Relaxed structures: amorphous Hf40Ba36Ti24 oxide

A learned potential made each cell by melting and quenching, and DFT then relaxed it at 0 K.

A cell of the glass, with its volume free (Ba14Hf15O62Ti9), relaxed in r2SCAN+rVV10:
100
Lattice="11.6648 0 0 0 11.6648 0 0 0 11.6648" pbc="T T T"
Ti 10.159 0.146 0.122
O 3.78 5.516 0.17
O 5.205 0.493 0.286
O 1.736 0.775 0.587
Ba 1.524 7.665 0.674
O 7.975 8.26 0.891
O 9.795 10.22 1.043
Ba 8.28 3.007 1.078
Ba 7.179 10.758 1.127
Hf 0.479 2.314 1.183
O 6.159 5.336 1.436
O 5.41 7.901 1.45
Ti 9.737 7.916 1.462
O 10.833 3.92 1.683
O 10.722 0.849 1.801
O 8.856 6.217 1.93
Ti 7.031 7.022 1.97
Hf 3.943 5.33 2.168
O 0.648 9.909 2.171
Ba 3.896 1.01 2.427
O 11.274 6.886 2.388
O 3.308 9.348 2.385
O 1.998 5.3 2.464
O 7.035 1.629 2.915
O 1.41 2.113 3.006
Hf 10.518 10.813 3.013
O 3.959 3.638 3.143
Hf 10.273 5.122 3.206
O 9.838 8.799 3.154
Hf 4.975 8.657 3.377
O 5.791 10.527 3.445
Ti 1.845 9.685 3.45
O 6.798 7.62 3.636
O 4.259 6.599 3.676
O 8.716 4.068 3.75
O 8.722 11.123 3.867
Hf 1.786 3.923 3.954
Ti 11.296 7.907 3.971
O 1.6 7.88 4.07
Hf 6.947 0.26 4.306
Ba 6.323 3.958 4.299
O 2.358 11.295 4.267
O 11.049 0.685 4.434
O 11.504 4.145 4.475
O 11.644 9.742 4.61
Ti 1.136 0.91 4.813
O 10.517 6.647 4.929
O 5.41 1.564 5.083
O 4.106 8.743 5.215
Hf 3.023 6.948 5.35
O 2.241 5.134 5.449
O 1.924 2.478 5.489
Ba 9.507 2.546 5.721
O 7.531 0.522 6.274
Ba 10.198 10.682 6.459
O 0.969 0.362 6.579
Ti 5.323 0.869 6.78
O 4.307 6.343 6.842
O 5.342 10.785 6.926
Ba 0.034 5.443 6.957
O 1.834 7.479 6.989
Ba 6.088 8.311 7.115
O 7.736 4.254 7.168
Ba 2.794 10.242 7.156
O 3.679 1.412 7.392
Hf 1.764 2.187 7.526
O 11.412 2.777 7.563
Ba 5.098 3.908 7.741
O 8.135 9.888 7.813
Ti 7.558 11.562 8.246
O 6.21 1.494 8.339
O 9.251 0.704 8.36
O 2.37 3.925 8.362
Hf 3.075 6.824 8.46
O 3.969 8.489 8.712
Ti 8.39 4.638 8.808
O 9.369 6.148 8.858
O 1.119 1.267 9.195
Hf 10.732 1.731 9.234
O 9.612 3.455 9.438
O 4.417 5.556 9.44
O 3.45 11.541 9.746
O 6.567 11.075 9.758
O 1.749 6.089 9.884
Ba 8.735 8.471 9.962
Hf 5.026 0.982 10.08
O 7.062 4.565 10.146
O 4.313 2.876 10.247
O 11.105 11.318 10.236
O 6.367 7.461 10.281
Hf 2.84 4.289 10.36
Hf 1.568 11.446 10.591
O 1.924 9.551 10.791
Ba 11.031 5.151 10.954
Hf 5.733 5.797 10.957
Ba 4.536 9.388 10.986
O 10.882 2.047 11.234
O 8.547 0.742 11.484
O 1.473 3.615 11.602
O 10.609 7.671 11.581

A cell of the glass, with its volume free (Ba13Hf15O61Ti9), relaxed in r2SCAN+rVV10:
98
Lattice="11.3847 0 0 0 11.3847 0 0 0 11.3847" pbc="T T T"
Ba 10.501 8.099 0.122
Ba 2.58 2.765 0.297
O 5.293 3.166 0.531
O 1.178 5.069 0.565
O 3.77 7.727 0.581
O 10.056 5.395 0.824
O 5.957 8.802 0.83
O 1.504 0.501 1.089
O 10.268 0.848 1.294
Hf 2.823 6.101 1.281
O 8.692 9.811 1.269
O 1.284 7.68 1.467
O 5.541 6.217 1.692
Ti 5.443 4.305 1.902
O 7.426 4.391 1.94
Ba 5.116 0.755 2.201
O 7.601 1.463 2.182
O 3.532 4.456 2.258
Hf 11.258 4.716 2.296
O 0.772 2.99 2.376
Ti 4.635 8.368 2.37
O 3.791 9.883 2.508
Hf 8.946 0.012 2.562
Ba 8.018 7.201 2.658
Hf 0.828 1.066 2.874
O 3.282 7.194 3.147
Hf 7.73 3.147 3.423
Hf 1.258 7.722 3.412
O 10.568 7.957 3.448
O 5.68 3.231 3.488
O 1.027 5.71 3.54
O 2.639 1.186 3.607
O 9.729 4.243 3.57
O 5.917 8.464 3.691
O 10.754 11.216 3.737
O 8.531 9.949 4.052
O 8.751 1.477 4.319
Ba 2.476 3.568 4.56
O 1.111 9.296 4.703
O 0.255 2.081 4.841
Hf 10.436 9.409 4.839
O 5.88 11.324 4.792
O 7.698 4.086 5.247
Hf 6.784 9.617 5.181
Ti 10.192 1.207 5.398
O 7.751 7.663 5.421
Ba 3.373 10.747 5.392
Hf 9.747 4.302 5.619
Ba 5.947 6 5.904
O 0.262 4.737 6.387
O 10.468 8.285 6.548
O 10.306 11.074 6.472
Ba 6.591 2.058 6.619
O 9.624 2.54 6.606
O 9.337 5.92 6.618
O 5.27 8.931 6.555
O 8.013 9.825 6.879
O 2.34 1.124 7.119
Hf 8.569 7.902 7.219
Hf 11.171 6.367 7.569
O 1.402 7.444 7.586
O 5.14 4.504 7.786
O 4.932 0.633 7.981
Ba 0.799 9.917 8.033
Ba 0.402 2.608 8.093
O 7.231 6.716 8.163
Ti 9.002 10.985 8.244
Ti 4.856 9.19 8.339
O 7.653 0.632 8.42
O 3.283 10.018 8.501
Ba 2.958 5.895 8.558
Ti 3.239 1.11 8.676
O 9.744 7.122 8.938
O 10.32 0.58 9.189
O 3.338 2.951 9.151
O 0.476 5.235 9.175
O 4.725 7.637 9.313
O 6.382 2.438 9.474
O 8.817 9.652 9.499
O 6.031 9.979 9.499
Ti 8.139 6.144 9.628
Ti 5.91 0.596 9.674
Hf 5.146 3.915 9.677
O 1.672 0.861 9.772
O 9.257 4.64 9.782
O 6.554 5.272 10.33
O 4.322 0.713 10.536
Ti 10.947 4.632 10.67
O 0.35 9.99 10.654
O 11.189 2.864 10.789
Hf 0.019 0.509 10.946
O 3.945 5.381 10.929
O 7.69 7.465 10.921
Hf 5.522 6.959 11.124
Hf 7.433 9.678 11.064
O 7.001 0.238 11.202
Ba 8.217 2.659 11.269
Ba 2.875 9.985 11.282

A cell of the glass, with its volume free (Ba14Hf15O62Ti9), relaxed in r2SCAN+rVV10:
100
Lattice="11.7113 0 0 0 11.7113 0 0 0 11.7113" pbc="T T T"
Hf 10.406 6.498 0.011
Hf 0.585 8.985 0.04
O 6.896 11.537 0.037
Hf 2.676 2.067 0.207
O 4.359 9.843 0.187
O 2.096 7.671 0.339
O 4.101 3.417 0.434
O 0.17 5.379 0.554
O 4.892 6.308 0.828
Hf 11.053 0.074 0.909
Ti 5.885 10.298 1.031
O 8.664 6.705 1.053
O 10.823 8.144 1.253
O 9.271 10.756 1.312
Ti 3.411 7.121 1.476
Hf 8.806 8.716 1.463
O 1.493 3.136 1.606
O 6.759 8.78 1.555
O 0.579 10.372 1.64
O 6.658 3.573 1.744
O 3.089 1.085 1.909
Hf 4.948 4.542 2.045
O 10.671 1.506 2.202
O 2.859 5.561 2.259
Hf 0.834 5.09 2.476
O 5.546 10.969 2.623
Ba 7.412 1.209 2.812
O 10.66 4.396 2.906
O 3.528 8.155 2.946
Ba 3.019 10.637 3.033
Hf 2.49 2.375 3.336
Ba 8.154 5.151 3.254
O 5.625 5.744 3.512
O 9.071 8.731 3.461
O 4.111 3.429 3.556
O 0.672 6.628 3.707
Hf 11.01 2.672 3.815
Ba 11.709 9.001 3.835
O 1.213 3.827 4.109
Ba 5.838 8.312 4.089
O 9.043 2.592 4.211
O 0.837 1.216 4.284
Ba 3.108 6.341 4.938
O 3.306 1.164 4.952
Ti 8.713 8.611 5.252
O 7.968 6.924 5.366
O 6.933 1.643 5.572
O 1.685 10.583 5.627
O 7.476 9.793 5.674
Ti 1.794 0.691 5.755
O 10.875 2.988 5.944
Ba 5.161 3.357 5.945
Ba 11.156 5.879 6.013
O 10.306 8.571 6.021
Hf 8.613 2.477 6.172
O 3.846 8.758 6.324
O 7.733 4.269 6.35
O 5.251 6.321 6.628
O 1.374 7.376 6.766
O 9.307 0.754 7.06
Hf 7.163 6.149 7.08
O 1.646 1.927 7.199
Hf 1.952 9.171 7.184
Ba 6.567 11.434 7.344
Ti 11.644 2.807 7.63
O 9.287 6.146 7.875
Hf 4.853 8.057 8.018
O 0.422 4.39 8.13
O 6.931 7.843 8.145
O 4.491 2.288 8.213
O 0.322 10.004 8.189
O 9.726 3.135 8.297
Ba 9.765 8.773 8.633
O 2.503 11.586 8.598
Ti 9.211 1.109 8.841
O 7.6 1.846 8.77
O 11.327 1.332 8.924
Ti 2.975 1.744 8.853
Ti 8.916 4.724 8.878
O 2.957 8.822 8.872
O 7.142 4.968 8.961
O 5.28 9.89 8.993
O 8.583 11.062 9.249
O 4.488 6.711 9.364
Hf 0.595 11.362 9.581
Ba 2.102 6.108 9.701
O 2.159 2.912 10.004
Hf 3.704 10.465 10.049
O 11.433 7.61 10.421
O 3.8 0.863 10.54
Ba 6.06 2.628 10.628
O 9.519 5.085 10.559
Ba 6.617 7.014 10.809
O 1.831 10.217 10.78
O 10.968 10.432 10.864
O 9.547 0.951 11.091
Ba 11.202 3.099 11.134
O 8.508 9.093 11.128
Ti 8.574 10.988 11.106
O 0.82 0.932 11.474

A cell of the glass, with its volume free (Ba13Hf15O61Ti9), relaxed in r2SCAN+rVV10:
98
Lattice="11.3474 0 0 0 11.3474 0 0 0 11.3474" pbc="T T T"
O 3.429 6.471 0.304
O 1.447 11.28 0.356
O 2.068 3.969 0.654
O 1.892 8.727 0.78
O 10.613 8.682 0.786
O 6.347 0.234 0.939
Ti 6.157 7.826 0.91
Ba 4.885 4.21 1.025
O 10.429 4.624 1.048
Ti 10.883 6.823 1.03
O 0.162 2.041 1.236
Hf 2.249 1.615 1.306
Hf 8.317 5.128 1.267
O 7.601 8.829 1.399
O 6.583 6.223 1.611
O 8.594 2.983 1.697
Hf 2.904 7.487 1.942
O 4.726 8.414 1.904
Hf 0.761 10.057 1.865
O 3.881 0.543 2.027
O 0.987 6.37 2.148
Ti 10.46 3.067 2.169
O 9.482 6.819 2.287
Ti 1.896 4.513 2.404
O 10.105 10.75 2.385
Ti 5.794 0.663 2.528
Hf 9.276 8.849 2.559
O 5.839 2.56 2.8
O 1.566 0.315 2.945
O 2.767 2.935 2.914
O 3.265 5.627 2.98
O 0.375 3.878 3.323
O 2.41 9.243 3.307
O 8.282 4.793 3.499
O 11.253 8.676 3.471
Hf 7.708 2.779 3.601
Ti 3.253 10.872 3.615
O 7.409 0.754 3.673
O 5.099 10.776 3.844
O 9.731 2.123 3.911
Hf 9.277 0.067 4.244
O 8.403 9.617 4.153
Ba 10.827 5.974 4.404
Ba 6.074 8.485 4.571
Ba 4.332 3.989 4.972
O 5.855 5.961 5.026
O 8.455 7.11 5.132
Ba 1.062 1.912 5.159
Ti 7.518 5.457 5.2
O 10.993 10.848 5.236
Hf 0.773 9.159 5.269
O 2.926 0.014 5.353
O 7.078 3.413 5.395
O 2.645 8.577 5.927
O 11.09 7.773 6.135
O 2.695 5.565 6.227
O 8.764 0.419 6.255
O 0.269 4.256 6.429
O 5.08 9.627 6.807
Ba 6.276 0.57 6.852
O 8.201 5.438 6.944
Ba 9.322 3.069 7.029
Hf 9.195 7.428 7.079
Hf 3.07 10.351 7.197
Hf 3.241 7.2 7.275
O 1.029 10.181 7.309
O 11.29 1.448 7.385
O 2.808 3.112 7.391
Hf 10.322 11.066 7.383
Ti 1.643 4.569 7.461
O 5.061 6.964 7.795
O 7.427 8.105 7.929
O 9.836 9.145 7.977
O 3.587 0.522 8.355
Ti 5.782 8.761 8.368
O 10.174 6.354 8.465
O 2.044 6.326 8.604
O 3.287 8.91 8.644
O 5.838 2.449 8.676
Hf 3.93 2.441 9.026
Ba 6.562 5.333 9.011
O 6.235 10.359 9.113
O 9.633 0.208 9.241
O 0.904 4.179 9.315
O 9.477 3.445 9.548
Ba 0.703 8.571 9.474
O 3.948 4.375 9.74
Ba 0.31 1.66 9.848
Hf 10.406 5.116 9.938
Ba 8.465 9.381 10.198
Hf 2.338 5.343 10.423
O 5.976 8.01 10.449
Ba 7.74 1.805 10.646
O 0.529 6.352 10.844
O 3.381 1.836 10.916
Ba 4.121 10.459 10.928
O 9.184 6.325 11.109
O 7.143 4.259 11.275

A cell of the glass, with its volume free (Ba14Hf15O62Ti9), relaxed in r2SCAN+rVV10:
100
Lattice="11.6186 0 0 0 11.6186 0 0 0 11.6186" pbc="T T T"
O 3.663 6.508 0.408
Hf 0.86 2.124 0.689
O 10.104 5.987 0.714
Ba 0.964 6.741 0.912
O 2.976 9.343 0.94
Ti 4.595 2.436 1.074
O 8.746 3.559 1.07
O 0.281 3.982 1.165
Ba 10.964 10.329 1.294
O 2.848 1.9 1.425
O 6.398 2.097 1.519
O 6.279 5.591 1.46
O 8.152 8.275 1.611
Ba 6.173 10.382 1.595
O 8.85 0.333 1.854
Hf 7.128 3.861 2.185
Hf 10.223 4.528 2.186
O 0.136 1.216 2.329
Hf 4.262 5.998 2.352
O 5.35 7.87 2.351
O 4.899 3.843 2.724
Hf 7.105 7.028 2.822
O 2.548 4.858 2.92
Ti 2.841 9.13 2.934
O 1.005 9.312 2.889
O 2.753 7.278 3.038
O 4.182 10.478 3.048
O 8.399 5.357 3.058
Hf 9.947 1.032 3.275
O 11.425 5.902 3.32
O 10.173 3.072 3.608
O 10.529 10.82 3.906
Ba 2.302 2.222 4.002
O 7.016 2.929 4.012
Ti 1.472 5.705 4.089
O 6.552 11.018 4.052
O 5.421 5.994 4.168
O 7.592 7.549 4.694
Hf 5.529 4.061 4.822
O 2.676 9.641 4.783
Hf 0.446 9.839 4.808
O 4.619 1.169 4.942
Hf 6.863 1.133 5.011
Hf 4.673 10.558 5.019
O 8.841 0.974 5.086
O 1.189 4.349 5.298
O 10.758 8.505 5.394
Ba 8.552 9.828 5.381
O 0.77 0.322 5.469
Ba 9.776 6.178 5.471
O 2.147 6.646 5.626
O 3.784 3.766 5.727
O 5.238 8.792 5.848
O 6.995 5.027 5.881
Ba 10.708 2.583 6.131
Hf 6.211 7.012 6.183
O 6.202 2.692 6.53
Ti 2.868 5.212 6.512
O 6.199 0 6.574
O 3.599 11.1 6.841
O 4.429 6.165 6.93
O 1.045 9.77 6.856
Ti 1.746 11.479 6.949
Hf 4.523 1.47 7.034
O 2.437 1.765 7.072
O 7.448 8.206 7.359
Ba 3.101 8.384 7.395
O 8.922 3.866 7.567
Ti 7.208 4.074 7.575
O 1.983 4.936 8.101
O 6.886 5.868 8.142
O 9.907 6.784 8.189
O 0.002 2.618 8.467
O 4.112 3.085 8.536
Hf 2 3.013 8.607
Ti 8.279 7.158 8.735
O 1.189 11.583 8.702
Ba 6.705 10.309 8.78
O 5.073 0.773 8.881
Ba 11.143 9.121 8.904
O 6.744 3.192 9.38
O 9.721 11.559 9.377
Hf 11.327 0.97 9.706
Ti 5.173 2.375 9.864
O 8.48 8.631 9.883
Ba 10.238 4.518 9.99
O 2.266 8.313 10.018
O 1.888 2.376 10.441
Ba 5.654 5.731 10.443
O 8.216 6.147 10.387
O 5.045 8.869 10.428
Ba 2.992 11.316 10.65
O 10.682 2.242 11.104
Ti 3.561 8.227 11.243
Ba 8.224 1.482 11.333
O 4.622 3.591 11.311
O 10.846 8.345 11.336
O 0.631 0.194 11.361
O 5.013 1.111 11.37
Hf 9.087 7.534 11.613

A cell of the glass, with its volume free (Ba13Hf15O61Ti9), relaxed in r2SCAN+rVV10:
98
Lattice="11.4432 0 0 0 11.4432 0 0 0 11.4432" pbc="T T T"
O 0.307 0.098 0.317
Hf 7.361 7.606 0.298
O 3.896 10.824 0.399
O 11.121 5.255 0.452
Ba 6.831 0.058 0.598
Ba 10.585 2.502 0.603
O 5.786 8.885 0.666
O 8.34 9.222 1.064
Hf 4.121 2.655 1.172
O 2.547 1.305 1.437
Ba 2.087 6.03 1.469
O 5.998 6.373 1.482
O 6.024 3.547 1.634
O 8.718 6.774 1.582
O 3.512 8.204 1.833
Ti 10.184 5.498 1.944
O 8.363 1.37 2.028
O 9.047 4.072 2.122
Ti 0.377 11.121 2.137
O 10.365 10.102 2.501
Hf 3.599 11.14 2.507
O 4.898 1.249 2.597
O 3.695 4.222 2.611
Hf 5.39 8.134 2.643
Ti 5.321 5.101 2.809
O 10.819 7.224 2.801
Hf 9.194 8.444 2.795
O 1.809 10.23 2.78
O 0.05 1.224 2.872
Hf 7.574 2.955 2.912
O 0.036 4.901 3.199
O 7.329 8.416 3.634
O 4.881 9.887 3.551
O 4.926 6.655 3.87
O 6.519 4.466 3.951
Ba 1.64 2.994 4.081
Ba 9.548 0.416 4.307
O 3.201 0.434 4.412
O 6.653 1.618 4.367
Ti 4.754 1.396 4.691
Hf 11.122 6.43 4.707
O 8.653 2.846 4.779
O 1.647 6.683 4.966
O 10.122 8.434 5.006
Ba 2.557 8.939 5.022
O 4.05 2.947 5.218
O 9.497 5.347 5.17
O 11.036 2.109 5.592
Ba 7.144 6.134 5.673
Ba 6.487 9.827 5.725
Ti 10.053 3.626 5.786
O 0.44 4.55 5.997
O 5.416 0.781 6.323
Hf 7.253 2.141 6.292
O 3.357 5.255 6.374
O 8.176 0.225 6.474
O 6.154 3.784 6.81
Ti 1.612 5.816 6.782
O 11.349 6.853 6.849
Ti 4.319 3.836 6.891
O 0.954 9.704 6.934
Hf 10.594 8.704 7.057
O 8.932 3.347 7.25
O 8.605 7.86 7.435
O 5.859 7.668 7.466
Ba 0.83 1.291 7.697
O 2.628 7.492 7.661
O 3.375 2.635 7.939
O 9.892 10.421 8.081
O 7.24 1.576 8.331
Ti 8.32 11.282 8.337
O 1.477 5.008 8.584
Ti 7.305 8.115 8.67
Hf 1.858 9.109 8.748
O 7.045 9.997 8.698
Ba 4.791 0.466 8.826
O 4.372 4.905 8.769
Hf 4.32 7.008 8.756
O 0.011 8.324 8.996
O 2.24 11.112 9.016
Hf 8.923 2.583 9.157
O 10.828 2.652 9.264
O 4.035 9.07 9.252
Ba 10.5 5.77 9.355
Hf 2.731 3.803 9.545
O 6.17 7.098 9.944
O 8.841 0.624 10.013
O 8.549 7.774 10.11
O 1.967 2.038 10.192
O 8.553 4.033 10.332
O 3.393 6.925 10.581
Ba 6.133 4.482 10.671
Ba 10.266 9.709 10.755
O 1.844 9.417 10.886
Hf 2.156 0.227 11.012
O 5.025 1.96 10.992
Hf 3.766 8.763 11.331
O 3.28 4.135 11.43
